Tetragonal TaTi2Mo5 from first principles

This crystal was built from TaW2Mo5 (I4/mmm; itself a constructed crystal) by replacing W by Ti.

Our DFT code relaxed the cell in r2SCAN, with our DFT code's soft PAW datasets, plane waves to 500 eV, Gaussian smearing of 0.1 eV. A copy was also relaxed with PBEsol (our DFT code).

Computing times, on virtual CPUs of a shared AMD EPYC server
Method | k-points | One run
r2SCAN (our DFT code) | 8×8×8 | 47 s on 1 CPU
PBEsol (our DFT code) | 8×8×8 | 38 s on 1 CPU
v2-sregTM (VASP) | 8×8×8 | not given
r2SCAN+SOC (our DFT code) | 8×8×8 | 3.5 min on 6 CPUs
HSE06 (our DFT code) | 7×7×7 | 85 s on 6 CPUs
One run is the wall time to compute the 8-atom cell from scratch, at fixed geometry with those k-points, plus any analysis of its bands, orbitals and charges, which differs between methods.

The resistivity is only the part that phonons cause in a perfect, ordered crystal, by the Boltzmann equation with harmonic phonons and no thermal expansion. In tests, half of 74 compounds measured 1.1 to 2 times r2SCAN's value, or 1.2 to 2.1 times PBEsol's, in part from their defects. A quarter measured more, carbides often several times as much, and a few about a third less than was computed. Spin-orbit coupling is left out, and can matter with Ta: in tests with Ta, W, Re, Ir and Pt, leaving it out put the resistivity 4 to 36% low. The mean over directions is the inverse of the mean conductivity, and is near a polycrystal's value.

The crystal is tetragonal (I4/mmm). Its primitive cell in JSON:
{"lattice_angstrom": [[-3.1691, 3.1691, 3.1602], [3.1691, -3.1691, 3.1602], [3.1691, 3.1691, -3.1602]], "species": ["Mo", "Mo", "Mo", "Mo", "Mo", "Ta", "Ti", "Ti"], "fractional": [[0.5, 0.5, 0.0], [0.5, 0.5, 0.5], [0.5, 0.0, 0.0], [0.0, 0.0, 0.5], [0.0, 0.5, 0.0], [0.0, 0.0, 0.0], [0.5, 0.0, 0.5], [0.0, 0.5, 0.5]]}

Method | Formation energy (eV/atom) | Volume per atom (Å³) | Resistivity from phonons at 300 K (mean over directions), in μΩ cm | Bulk modulus (GPa)
r2SCAN | −0.101 | 15.87 | 12.61 | n/a
PBEsol | −0.118 | 15.52 | 9.65 | 226

It has no band gap in r2SCAN, and the states at the Fermi level are mainly Mo d and Ti d. It has none in HSE06 either.

At 0 K, r2SCAN finds no imaginary vibration in a supercell of 64 atoms.